Relaxed structures: P6/mmm SrPd5(10-10) on P4mm BaTiO3(100)

4 cells of SrPd5(10-10) on 6 of BaTiO3(100), with [0001] along [012]; the film is strained by +4.9% and −2.9% in the plane and −0.7% along its normal. The learned potential PET-MAD placed the film on the substrate, for up to three pairs of terminations. DFT then relaxed up to 6 Å on each side of the interface, with the rest of the substrate held and the rest of the film rigid, and the same atoms of each slab alone.

The interface (30 Ba, 90 O, 60 Pd, 12 Sr and 30 Ti atoms), relaxed in r2SCAN+rVV10:
222
Lattice="3.9762 8.0758 0 -7.9523 8.0758 0 0 0 46.08" pbc="T T F"
O -1.995 6.006 7.007
O 1.981 6.006 7.007
O -5.971 10.044 7.007
O -1.995 10.044 7.007
O 1.981 10.044 7.007
O -1.995 14.081 7.007
Ba 0.01 0.02 7.053
Ba -3.967 4.058 7.053
Ba 0.01 4.058 7.053
Ba -3.967 8.096 7.053
Ba 0.01 8.096 7.053
Ba -3.967 12.134 7.053
O -0.009 1.98 8.918
Ti -1.972 2.074 8.9
O -1.99 3.969 8.91
O -3.985 6.018 8.918
O -0.009 6.017 8.918
Ti -5.949 6.112 8.9
Ti -1.972 6.112 8.9
Ti 2.004 6.112 8.9
O -5.966 8.007 8.91
O -1.99 8.007 8.91
O 1.986 8.007 8.91
O -3.985 10.056 8.918
O -0.008 10.055 8.918
Ti -5.949 10.15 8.9
Ti -1.972 10.15 8.9
O -5.966 12.045 8.91
O -1.99 12.045 8.91
O -3.985 14.093 8.918
O -1.99 6.01 10.948
O 1.986 6.01 10.948
O -5.967 10.048 10.948
O -1.99 10.048 10.948
O 1.986 10.048 10.948
O -1.99 14.086 10.948
Ba 0.004 0.014 10.958
Ba -3.973 4.052 10.958
Ba 0.004 4.052 10.958
Ba -3.973 8.089 10.958
Ba 0.004 8.089 10.958
Ba -3.973 12.127 10.958
O 0 1.974 12.918
Ti -1.988 2.087 12.918
O -1.988 3.953 12.918
O -3.976 6.012 12.918
O 0 6.012 12.918
Ti -5.964 6.125 12.918
Ti -1.988 6.125 12.918
Ti 1.988 6.125 12.918
O -5.964 7.991 12.918
O -1.988 7.991 12.918
O 1.988 7.991 12.918
O -3.976 10.05 12.918
O 0 10.05 12.918
Ti -5.964 10.163 12.918
Ti -1.988 10.163 12.918
O -5.964 12.029 12.918
O -1.988 12.029 12.918
O -3.976 14.088 12.918
Ba 0 0.013 14.906
Ba -3.976 4.051 14.906
Ba 0 4.051 14.906
O -1.988 6.012 14.906
O 1.988 6.012 14.906
Ba -3.976 8.088 14.906
Ba 0 8.088 14.906
O -5.964 10.05 14.906
O -1.988 10.05 14.906
O 1.988 10.05 14.906
Ba -3.976 12.126 14.906
O -1.988 14.088 14.906
O 0 1.974 16.894
Ti -1.988 2.087 16.894
O -1.988 3.953 16.894
O -3.976 6.012 16.894
O 0 6.012 16.894
Ti -5.964 6.125 16.894
Ti -1.988 6.125 16.894
Ti 1.988 6.125 16.894
O -5.964 7.991 16.894
O -1.988 7.991 16.894
O 1.988 7.991 16.894
O -3.976 10.05 16.894
O 0 10.05 16.894
Ti -5.964 10.163 16.894
Ti -1.988 10.163 16.894
O -5.964 12.029 16.894
O -1.988 12.029 16.894
O -3.976 14.088 16.894
Ba 0 0.013 18.882
Ba -3.976 4.051 18.882
Ba 0 4.051 18.882
O -1.988 6.012 18.882
O 1.988 6.012 18.882
Ba -3.976 8.088 18.882
Ba 0 8.088 18.882
O -5.964 10.05 18.882
O -1.988 10.05 18.882
O 1.988 10.05 18.882
Ba -3.976 12.126 18.882
O -1.988 14.088 18.882
Ti -2.018 2.082 20.832
Ti -5.992 6.11 20.85
Ti -2.016 6.105 20.814
Ti 1.976 6.121 20.806
Ti -2.025 10.147 20.805
Ti -5.974 10.168 20.83
O 0.025 1.969 20.886
O -1.981 3.949 20.88
O -3.965 5.989 20.887
O 0.028 6 20.9
O -5.954 7.977 20.896
O -1.982 7.973 20.873
O 1.998 7.993 20.875
O -3.958 10.033 20.881
O 0.016 10.041 20.891
O -5.941 12.035 20.887
O -1.989 12.006 20.899
O -3.954 14.078 20.881
Ba 0.016 3.993 22.861
O -2.012 5.998 22.873
O 2.058 6.065 22.876
Ba -4.002 8.021 22.878
Ba -7.92 8.1 22.861
Ba 0.008 8.079 22.859
O -2.004 9.964 22.88
O -5.943 10.071 22.886
O 1.995 10.055 22.914
Ba -3.946 12.132 22.95
Ba -0.038 12.103 22.91
O -1.999 14.056 22.938
Ti -1.81 5.995 24.706
O 0.028 6.014 24.747
Ti 2.042 6.143 24.705
Ti -2.103 9.994 24.703
O -1.961 3.984 24.786
O -3.984 9.946 24.845
Ti 1.884 10.103 24.808
Ti -6.013 10.175 24.772
Ti -5.845 6.191 24.89
O -5.999 8.011 24.887
O 2.007 8.064 24.911
O 0.028 10.034 24.942
O -1.976 11.807 24.929
O -5.974 12.076 24.896
O 0.069 1.93 24.959
O -2.005 7.901 24.975
O -3.993 5.942 25.073
O -4.076 14.122 25.087
Sr -0.092 0.248 26.796
Pd -1.536 3.909 26.87
Pd 0.749 7.505 26.852
Pd -4.498 9.905 26.973
Sr -0.509 11.546 26.962
Pd -2.739 13.732 27.056
Sr -3.161 7.187 27.182
Sr 1.89 4.491 27.359
Pd 1.619 9.751 28.373
Pd -0.615 5.843 28.54
Pd -5.686 7.829 28.541
Pd -3.342 11.729 28.696
Pd -0.247 3.268 29.224
Pd -0.7 8.387 29.155
Pd -2.698 4.217 29.314
Pd -5.186 5.337 29.296
Pd 1.715 7.238 29.32
Pd -3.292 9.22 29.379
Pd -5.691 10.326 29.35
Pd -3.755 14.278 29.433
Pd -0.029 0.733 30.016
Pd -1.034 10.84 30.084
Pd -2.894 6.727 30.198
Pd 1.984 4.751 30.303
Pd 0.936 2.698 31.611
Pd -3.982 4.738 31.613
Sr -0.484 5.774 31.631
Pd 2.96 6.834 31.647
Sr -5.475 7.774 31.603
Pd -1.916 8.787 31.601
Sr 1.477 9.8 31.552
Sr -3.47 11.794 31.674
Pd -0.001 0.718 33.134
Pd 1.987 4.756 33.134
Pd -2.984 6.775 33.134
Pd -0.996 10.813 33.134
Pd -0.247 3.239 33.924
Pd -2.733 4.25 33.917
Pd 1.741 7.277 33.924
Pd -0.745 8.288 33.917
Pd -3.229 9.296 33.924
Pd -5.715 10.307 33.917
Pd -1.241 13.334 33.924
Pd -3.727 14.345 33.917
Pd -0.502 5.766 34.694
Pd -5.472 7.785 34.694
Pd 1.486 9.804 34.694
Pd -3.484 11.823 34.694
Sr -0.003 0.719 36.189
Pd -1.492 3.746 36.221
Sr 1.985 4.757 36.189
Sr -2.985 6.776 36.189
Pd 0.496 7.784 36.221
Pd -4.474 9.803 36.221
Sr -0.997 10.814 36.189
Pd -2.486 13.84 36.221
Pd -0.495 5.764 37.874
Pd -5.465 7.783 37.874
Pd 1.493 9.802 37.874
Pd -3.477 11.821 37.874
Pd -0.233 3.242 38.523
Pd -2.753 4.25 38.523
Pd 1.755 7.28 38.523
Pd -0.765 8.288 38.523
Pd -3.215 9.299 38.523
Pd -5.735 10.307 38.523
Pd -1.227 13.337 38.523
Pd -3.747 14.344 38.523
Pd -0.002 0.717 39.069
Pd 1.986 4.755 39.069
Pd -2.984 6.774 39.069
Pd -0.996 10.812 39.069

The strained slab of P6/mmm SrPd5(10-10) alone (60 Pd and 12 Sr atoms), relaxed in r2SCAN+rVV10:
72
Lattice="3.9762 8.0758 0 -7.9523 8.0758 0 0 0 25.6" pbc="T T F"
Pd -1.48 3.727 6.757
Pd 0.508 7.764 6.757
Pd -4.462 9.783 6.757
Pd -2.474 13.821 6.757
Sr 0.012 0.699 6.935
Sr 2 4.737 6.935
Sr -2.97 6.756 6.935
Sr -0.982 10.794 6.935
Pd -0.485 5.745 8.267
Pd -5.456 7.764 8.267
Pd 1.503 9.783 8.267
Pd -3.468 11.802 8.267
Pd -0.239 3.22 9.073
Pd -2.718 4.231 9.075
Pd 1.749 7.258 9.073
Pd -0.73 8.27 9.075
Pd -3.221 9.277 9.073
Pd -5.7 10.288 9.075
Pd -1.233 13.315 9.073
Pd -3.712 14.326 9.075
Pd 0.012 0.698 9.933
Pd 2 4.735 9.933
Pd -2.971 6.754 9.933
Pd -0.983 10.792 9.933
Pd 1.005 2.716 11.38
Pd -3.965 4.735 11.38
Sr -0.485 5.746 11.379
Pd 2.993 6.754 11.38
Sr -5.455 7.765 11.379
Pd -1.977 8.773 11.38
Sr 1.504 9.784 11.379
Sr -3.467 11.803 11.379
Pd 0.011 0.697 12.897
Pd 1.999 4.735 12.897
Pd -2.971 6.753 12.897
Pd -0.983 10.791 12.897
Pd -0.234 3.218 13.687
Pd -2.72 4.229 13.68
Pd 1.754 7.256 13.687
Pd -0.732 8.267 13.68
Pd -3.216 9.275 13.687
Pd -5.703 10.286 13.68
Pd -1.228 13.313 13.687
Pd -3.715 14.324 13.68
Pd -0.489 5.745 14.457
Pd -5.459 7.764 14.457
Pd 1.499 9.783 14.457
Pd -3.471 11.802 14.457
Sr 0.009 0.698 15.953
Pd -1.48 3.724 15.985
Sr 1.997 4.736 15.953
Sr -2.973 6.755 15.953
Pd 0.509 7.762 15.985
Pd -4.462 9.781 15.985
Sr -0.985 10.793 15.953
Pd -2.474 13.819 15.985
Pd -0.482 5.743 17.637
Pd -5.453 7.762 17.637
Pd 1.506 9.78 17.637
Pd -3.464 11.8 17.637
Pd -0.221 3.221 18.287
Pd -2.741 4.228 18.286
Pd 1.768 7.259 18.287
Pd -0.752 8.266 18.286
Pd -3.203 9.278 18.287
Pd -5.723 10.285 18.286
Pd -1.215 13.316 18.287
Pd -3.735 14.323 18.286
Pd 0.011 0.696 18.833
Pd 1.999 4.734 18.833
Pd -2.971 6.753 18.833
Pd -0.983 10.79 18.833

The interface (30 Ba, 90 O, 60 Pd, 12 Sr and 30 Ti atoms), relaxed in r2SCAN+rVV10:
222
Lattice="3.9762 8.0758 0 -7.9523 8.0758 0 0 0 46.08" pbc="T T F"
Ba 0.01 0.02 7.136
Ba -3.967 4.058 7.136
Ba 0.01 4.058 7.136
O -1.995 6.006 7.09
O 1.981 6.006 7.09
Ba -3.967 8.096 7.136
Ba 0.01 8.096 7.136
O -5.971 10.044 7.09
O -1.995 10.044 7.09
O 1.981 10.044 7.09
Ba -3.967 12.134 7.136
O -1.995 14.081 7.09
O -0.009 1.98 9.001
Ti -1.972 2.074 8.983
O -1.99 3.969 8.993
O -3.985 6.018 9.001
O -0.009 6.017 9.001
Ti -5.949 6.112 8.983
Ti -1.972 6.112 8.983
Ti 2.004 6.112 8.983
O -5.966 8.007 8.993
O -1.99 8.007 8.993
O 1.986 8.007 8.993
O -3.985 10.056 9.001
O -0.008 10.055 9.001
Ti -5.949 10.15 8.983
Ti -1.972 10.15 8.983
O -5.966 12.045 8.993
O -1.99 12.045 8.993
O -3.985 14.093 9.001
Ba 0.004 0.014 11.041
Ba -3.973 4.052 11.041
Ba 0.004 4.052 11.041
O -1.99 6.01 11.03
O 1.986 6.01 11.03
Ba -3.973 8.089 11.041
Ba 0.004 8.089 11.041
O -5.967 10.048 11.03
O -1.99 10.048 11.03
O 1.986 10.048 11.03
Ba -3.973 12.127 11.041
O -1.99 14.086 11.03
O 0 1.974 13.001
Ti -1.988 2.087 13.001
O -1.988 3.953 13.001
O -3.976 6.012 13.001
O 0 6.012 13.001
Ti -5.964 6.125 13.001
Ti -1.988 6.125 13.001
Ti 1.988 6.125 13.001
O -5.964 7.991 13.001
O -1.988 7.991 13.001
O 1.988 7.991 13.001
O -3.976 10.05 13.001
O 0 10.05 13.001
Ti -5.964 10.163 13.001
Ti -1.988 10.163 13.001
O -5.964 12.029 13.001
O -1.988 12.029 13.001
O -3.976 14.088 13.001
Ba 0 0.013 14.989
Ba -3.976 4.051 14.989
Ba 0 4.051 14.989
O -1.988 6.012 14.989
O 1.988 6.012 14.989
Ba -3.976 8.088 14.989
Ba 0 8.088 14.989
O -5.964 10.05 14.989
O -1.988 10.05 14.989
O 1.988 10.05 14.989
Ba -3.976 12.126 14.989
O -1.988 14.088 14.989
O 0 1.974 16.977
Ti -1.988 2.087 16.977
O -1.988 3.953 16.977
O -3.976 6.012 16.977
O 0 6.012 16.977
Ti -5.964 6.125 16.977
Ti -1.988 6.125 16.977
Ti 1.988 6.125 16.977
O -5.964 7.991 16.977
O -1.988 7.991 16.977
O 1.988 7.991 16.977
O -3.976 10.05 16.977
O 0 10.05 16.977
Ti -5.964 10.163 16.977
Ti -1.988 10.163 16.977
O -5.964 12.029 16.977
O -1.988 12.029 16.977
O -3.976 14.088 16.977
Ba 0 0.013 18.965
Ba -3.976 4.051 18.965
Ba 0 4.051 18.965
O -1.988 6.012 18.965
O 1.988 6.012 18.965
Ba -3.976 8.088 18.965
Ba 0 8.088 18.965
O -5.964 10.05 18.965
O -1.988 10.05 18.965
O 1.988 10.05 18.965
Ba -3.976 12.126 18.965
O -1.988 14.088 18.965
O -3.94 6.013 20.948
O 0.037 6.003 20.949
Ti -6.02 6.139 20.942
Ti -2.033 6.143 20.941
Ti 1.933 6.132 20.935
O 0.031 10.048 20.944
Ti -6.015 10.167 20.938
Ti -2.035 10.184 20.935
O -5.945 12.011 20.95
O -1.976 12.03 20.948
O 0.038 1.964 20.955
Ti -2.045 2.095 20.956
O -1.974 3.939 20.955
O -5.951 7.983 20.957
O -1.965 7.988 20.951
O 1.999 7.975 20.952
O -3.935 10.044 20.954
O -3.94 14.083 20.954
O -1.983 6.02 22.923
O 1.999 5.983 22.937
O 1.972 10.028 22.948
O -5.955 10.053 22.949
O -1.964 10.086 22.938
Ba -0.012 4.003 22.959
Ba -3.97 4.076 22.971
Ba -3.958 8.074 22.96
Ba 0.017 8.108 22.99
Ba 3.933 8.089 23.009
Ba -3.976 12.132 22.993
O -1.978 14.087 22.962
O -0.014 5.974 24.836
Ti 1.856 6.024 24.845
O -0.066 1.978 24.883
Ti -1.962 2.152 24.919
O -2.009 3.946 24.855
O -3.974 6.052 24.866
Ti -6.032 6.164 24.877
Ti -1.956 6.17 24.852
O -5.965 8.027 24.869
O -1.961 7.986 24.86
Ti -5.795 10.041 24.854
O -3.997 10.05 24.858
O -0.015 10.076 24.935
Ti -1.893 10.206 24.854
O -3.913 14.083 24.893
O 1.992 7.897 24.965
O -5.987 12.028 24.965
O -1.976 12.054 24.992
Pd 0.539 3.305 26.539
Pd -3.786 5.057 26.687
Pd 3.213 7.26 26.703
Pd -2.076 9.147 27.074
Pd -2.256 11.836 27.281
Pd -6.617 8.905 27.406
Pd 0.25 10.632 27.375
Pd -4.783 12.671 27.412
Pd 0.786 5.666 27.548
Pd -1.758 6.627 27.547
Pd -4.263 7.583 27.516
Pd -1.239 1.574 27.593
Pd -2.618 14.356 28.049
Pd -1.55 4.126 28.243
Pd 0.441 8.161 28.215
Pd -4.362 10.173 28.2
Sr 1.02 3.167 29.692
Sr -4.077 5.19 29.738
Pd -3.42 12.254 29.702
Pd -0.506 6.154 29.816
Sr 2.921 7.102 29.755
Pd -5.522 8.206 29.766
Pd 1.378 10.231 29.771
Sr -1.966 9.254 29.91
Pd -1.54 4.156 31.27
Pd 0.514 8.189 31.291
Pd -4.504 10.238 31.258
Pd -2.538 14.268 31.296
Pd -1.271 1.642 32.069
Pd 0.718 5.68 32.069
Pd -1.767 6.688 32.077
Pd -4.253 7.699 32.069
Pd -6.737 8.707 32.077
Pd 0.222 10.725 32.077
Pd -2.265 11.737 32.069
Pd -4.749 12.745 32.077
Pd 0.962 3.158 32.856
Pd -4.008 5.177 32.856
Pd 2.95 7.195 32.856
Pd -2.02 9.214 32.856
Pd -0.031 1.138 34.374
Sr -1.518 4.177 34.364
Pd 1.957 5.176 34.374
Pd -3.014 7.195 34.374
Sr 0.47 8.215 34.364
Sr -4.5 10.234 34.364
Pd -1.025 11.233 34.374
Sr -2.512 14.272 34.364
Pd 0.964 3.158 35.863
Pd -4.007 5.177 35.863
Pd 2.952 7.196 35.863
Pd -2.019 9.215 35.863
Pd -1.271 1.645 36.682
Pd 0.718 5.683 36.682
Pd -1.772 6.692 36.685
Pd -4.253 7.702 36.682
Pd -6.742 8.711 36.685
Pd 0.216 10.73 36.685
Pd -2.265 11.74 36.682
Pd -4.754 12.749 36.685
Pd -1.518 4.168 37.459
Pd 0.47 8.206 37.459
Pd -4.501 10.225 37.459
Pd -2.513 14.263 37.459
Sr 0.968 3.164 38.85
Sr -4.002 5.183 38.85
Sr 2.956 7.202 38.85
Sr -2.014 9.221 38.85
Pd -0.524 6.191 38.985
Pd -5.495 8.21 38.985
Pd 1.464 10.229 38.985
Pd -3.507 12.248 38.985

The strained slab of P6/mmm SrPd5(10-10) alone (60 Pd and 12 Sr atoms), relaxed in r2SCAN+rVV10:
72
Lattice="3.9762 8.0758 0 -7.9523 8.0758 0 0 0 25.6" pbc="T T F"
Pd 0.97 3.177 6.801
Pd -4.002 5.196 6.801
Pd 2.957 7.215 6.8
Pd -2.011 9.234 6.8
Pd -1.242 1.667 7.328
Pd 0.746 5.705 7.328
Pd -1.79 6.706 7.328
Pd -4.224 7.724 7.328
Pd -6.76 8.725 7.329
Pd 0.199 10.745 7.329
Pd -2.236 11.761 7.329
Pd -4.772 12.763 7.329
Pd -1.515 4.186 7.953
Pd 0.472 8.225 7.951
Pd -4.498 10.244 7.954
Pd -2.509 14.281 7.952
Pd -0.521 6.206 9.613
Pd -5.491 8.225 9.614
Pd 1.467 10.244 9.614
Pd -3.503 12.263 9.614
Sr 0.972 3.18 9.659
Sr -3.998 5.199 9.659
Sr 2.958 7.216 9.659
Sr -2.014 9.232 9.658
Pd -1.515 4.187 11.138
Pd 0.472 8.225 11.138
Pd -4.498 10.244 11.138
Pd -2.51 14.282 11.137
Pd -1.264 1.663 11.917
Pd 0.724 5.701 11.917
Pd -1.76 6.709 11.924
Pd -4.246 7.72 11.917
Pd -6.73 8.728 11.924
Pd 0.228 10.747 11.924
Pd -2.258 11.758 11.917
Pd -4.742 12.766 11.924
Pd 0.969 3.179 12.704
Pd -4.002 5.198 12.704
Pd 2.957 7.217 12.704
Pd -2.014 9.236 12.704
Pd -0.025 1.16 14.221
Sr -1.511 4.199 14.212
Pd 1.963 5.198 14.221
Pd -3.007 7.217 14.221
Sr 0.477 8.237 14.212
Sr -4.494 10.255 14.212
Pd -1.019 11.255 14.221
Sr -2.505 14.293 14.212
Pd 0.97 3.179 15.71
Pd -4 5.198 15.71
Pd 2.958 7.217 15.71
Pd -2.012 9.236 15.71
Pd -1.264 1.667 16.53
Pd 0.724 5.705 16.53
Pd -1.765 6.713 16.533
Pd -4.246 7.724 16.53
Pd -6.735 8.732 16.533
Pd 0.223 10.751 16.533
Pd -2.258 11.761 16.53
Pd -4.747 12.77 16.533
Pd -1.512 4.19 17.307
Pd 0.476 8.227 17.307
Pd -4.494 10.246 17.307
Pd -2.506 14.284 17.307
Sr 0.975 3.185 18.698
Sr -3.996 5.204 18.698
Sr 2.963 7.223 18.698
Sr -2.008 9.242 18.698
Pd -0.518 6.212 18.832
Pd -5.488 8.231 18.832
Pd 1.47 10.25 18.832
Pd -3.5 12.269 18.832

The interface (30 Ba, 90 O, 60 Pd, 12 Sr and 30 Ti atoms), relaxed in r2SCAN+rVV10:
222
Lattice="3.9762 8.0758 0 -7.9523 8.0758 0 0 0 46.08" pbc="T T F"
O 0.096 1.929 6.76
O -1.941 3.887 6.782
O -3.88 5.967 6.76
O 0.096 5.967 6.76
O -5.917 7.925 6.782
O -1.941 7.925 6.782
O 2.035 7.925 6.782
O -3.88 10.005 6.76
O 0.096 10.005 6.76
O -5.917 11.963 6.782
O -1.941 11.963 6.782
O -3.88 14.043 6.76
Ti -2.064 2.096 6.892
Ti -6.04 6.134 6.892
Ti -2.064 6.134 6.892
Ti 1.912 6.134 6.892
Ti -6.04 10.172 6.892
Ti -2.064 10.172 6.892
Ba -0.019 4.047 8.693
Ba -3.995 8.085 8.693
Ba -0.019 8.085 8.693
Ba 3.957 8.084 8.693
Ba -3.995 12.122 8.693
Ba -0.019 12.122 8.693
O -1.966 6.004 8.772
O 2.011 6.004 8.772
O -5.942 10.042 8.772
O -1.966 10.042 8.772
O 2.011 10.042 8.772
O -1.966 14.08 8.772
O 0.048 1.962 10.76
Ti -2.057 2.101 10.777
O -1.969 3.935 10.762
O -3.928 6 10.76
O 0.048 6 10.76
Ti -6.033 6.139 10.777
Ti -2.057 6.139 10.777
Ti 1.919 6.139 10.777
O -5.945 7.973 10.762
O -1.969 7.973 10.762
O 2.007 7.973 10.762
O -3.928 10.038 10.76
O 0.048 10.038 10.76
Ti -6.033 10.177 10.777
Ti -2.057 10.177 10.777
O -5.945 12.011 10.762
O -1.969 12.011 10.762
O -3.928 14.076 10.76
Ba 0 0.013 12.745
Ba -3.976 4.051 12.745
Ba 0 4.051 12.745
O -1.988 6.012 12.745
O 1.988 6.012 12.745
Ba -3.976 8.088 12.745
Ba 0 8.088 12.745
O -5.964 10.05 12.745
O -1.988 10.05 12.745
O 1.988 10.05 12.745
Ba -3.976 12.126 12.745
O -1.988 14.088 12.745
O 0 1.974 14.734
Ti -1.988 2.087 14.734
O -1.988 3.953 14.734
O -3.976 6.012 14.734
O 0 6.012 14.734
Ti -5.964 6.125 14.734
Ti -1.988 6.125 14.734
Ti 1.988 6.125 14.734
O -5.964 7.991 14.734
O -1.988 7.991 14.734
O 1.988 7.991 14.734
O -3.976 10.05 14.734
O 0 10.05 14.734
Ti -5.964 10.163 14.734
Ti -1.988 10.163 14.734
O -5.964 12.029 14.734
O -1.988 12.029 14.734
O -3.976 14.088 14.734
Ba 0 0.013 16.722
Ba -3.976 4.051 16.722
Ba 0 4.051 16.722
O -1.988 6.012 16.722
O 1.988 6.012 16.722
Ba -3.976 8.088 16.722
Ba 0 8.088 16.722
O -5.964 10.05 16.722
O -1.988 10.05 16.722
O 1.988 10.05 16.722
Ba -3.976 12.126 16.722
O -1.988 14.088 16.722
O 0 1.974 18.71
Ti -1.988 2.087 18.71
O -1.988 3.953 18.71
O -3.976 6.012 18.71
O 0 6.012 18.71
Ti -5.964 6.125 18.71
Ti -1.988 6.125 18.71
Ti 1.988 6.125 18.71
O -5.964 7.991 18.71
O -1.988 7.991 18.71
O 1.988 7.991 18.71
O -3.976 10.05 18.71
O 0 10.05 18.71
Ti -5.964 10.163 18.71
Ti -1.988 10.163 18.71
O -5.964 12.029 18.71
O -1.988 12.029 18.71
O -3.976 14.088 18.71
Ba -0.001 0.009 20.683
Ba -3.944 4.073 20.689
Ba -0.005 4.051 20.686
O -1.985 6.034 20.663
O 1.986 6.014 20.664
Ba -4.008 8.055 20.685
Ba 0.028 8.052 20.691
O -5.936 10.048 20.666
O 1.964 10.045 20.667
O -1.988 10.056 20.728
Ba -4.008 12.152 20.689
O -1.987 14.059 20.66
Ti -1.994 10.117 22.571
O 0.003 1.981 22.672
Ti -1.983 2.059 22.749
O -1.993 3.966 22.696
O -3.969 6.02 22.676
O 0 6.028 22.696
Ti -5.976 6.1 22.743
O -5.966 7.994 22.687
O 1.994 8.011 22.706
Ti -5.988 10.161 22.745
O -5.963 12.045 22.701
O -3.974 14.08 22.695
Ti -1.994 6.123 22.758
Ti 1.98 6.117 22.752
O -1.988 8.058 22.762
O -3.925 10.045 22.769
O -0.036 10.035 22.765
O -1.985 11.988 22.76
Ba -3.965 4.033 24.623
Ba -0.047 4.068 24.614
O -1.998 6.016 24.592
O 1.99 6.01 24.611
Ba -7.913 8.08 24.617
Ba -4.025 8.054 24.617
O -5.981 10.042 24.588
O 2.016 10.047 24.599
O -1.972 14.078 24.589
Ba 0.04 8.08 24.721
Ba -4.017 12.141 24.671
O -1.902 10.043 25.02
Pd -2.321 10.032 26.925
Pd -4.047 5.923 27.367
Pd 0.939 3.91 27.494
Pd 2.867 7.954 27.47
Pd -1.333 2.433 27.77
Pd 0.667 6.454 27.828
Pd -1.821 7.573 27.836
Pd -6.802 9.438 27.804
Pd -2.307 12.472 27.84
Pd -4.297 8.461 27.92
Pd 0.093 11.423 27.891
Pd -4.823 13.501 27.856
Pd -1.614 4.98 28.331
Pd -6.524 6.915 28.474
Pd -4.549 10.979 28.535
Pd 0.467 8.953 28.607
Pd -2.489 2.956 30.138
Pd -0.596 6.913 30.138
Sr -2.048 9.983 30.137
Sr -4.024 5.936 30.215
Pd -5.596 8.96 30.159
Pd -3.552 13.011 30.151
Sr 0.872 3.918 30.268
Sr 2.956 7.978 30.267
Pd 0.415 8.974 31.632
Pd -1.573 4.937 31.73
Pd -6.511 6.936 31.693
Pd -4.538 10.981 31.658
Pd -1.313 2.406 32.463
Pd 0.675 6.444 32.463
Pd -1.809 7.452 32.47
Pd -4.295 8.463 32.463
Pd -6.779 9.471 32.47
Pd 0.18 11.49 32.47
Pd -2.307 12.501 32.463
Pd -4.791 13.509 32.47
Pd 0.92 3.922 33.249
Pd -4.051 5.941 33.249
Pd 2.908 7.96 33.249
Pd -2.062 9.979 33.249
Pd -0.074 1.903 34.767
Sr -1.56 4.942 34.758
Pd 1.915 5.941 34.767
Sr -6.53 6.961 34.758
Pd -3.056 7.96 34.767
Sr 0.428 8.98 34.758
Sr -4.542 10.999 34.758
Pd -1.067 11.998 34.767
Pd 0.921 3.922 36.256
Pd -4.049 5.941 36.256
Pd 2.91 7.96 36.256
Pd -2.061 9.979 36.256
Pd -1.313 2.41 37.076
Pd 0.675 6.448 37.076
Pd -1.814 7.457 37.078
Pd -4.295 8.467 37.076
Pd -6.784 9.476 37.078
Pd 0.174 11.494 37.078
Pd -2.307 12.504 37.076
Pd -4.796 13.513 37.078
Pd -1.561 4.933 37.852
Pd -6.531 6.952 37.852
Pd 0.428 8.971 37.852
Pd -4.543 10.989 37.852
Sr 0.926 3.928 39.244
Sr -4.045 5.947 39.244
Sr 2.914 7.966 39.244
Sr -2.056 9.985 39.244
Pd -2.555 2.917 39.378
Pd -0.567 6.955 39.378
Pd -5.537 8.974 39.378
Pd -3.549 13.012 39.378
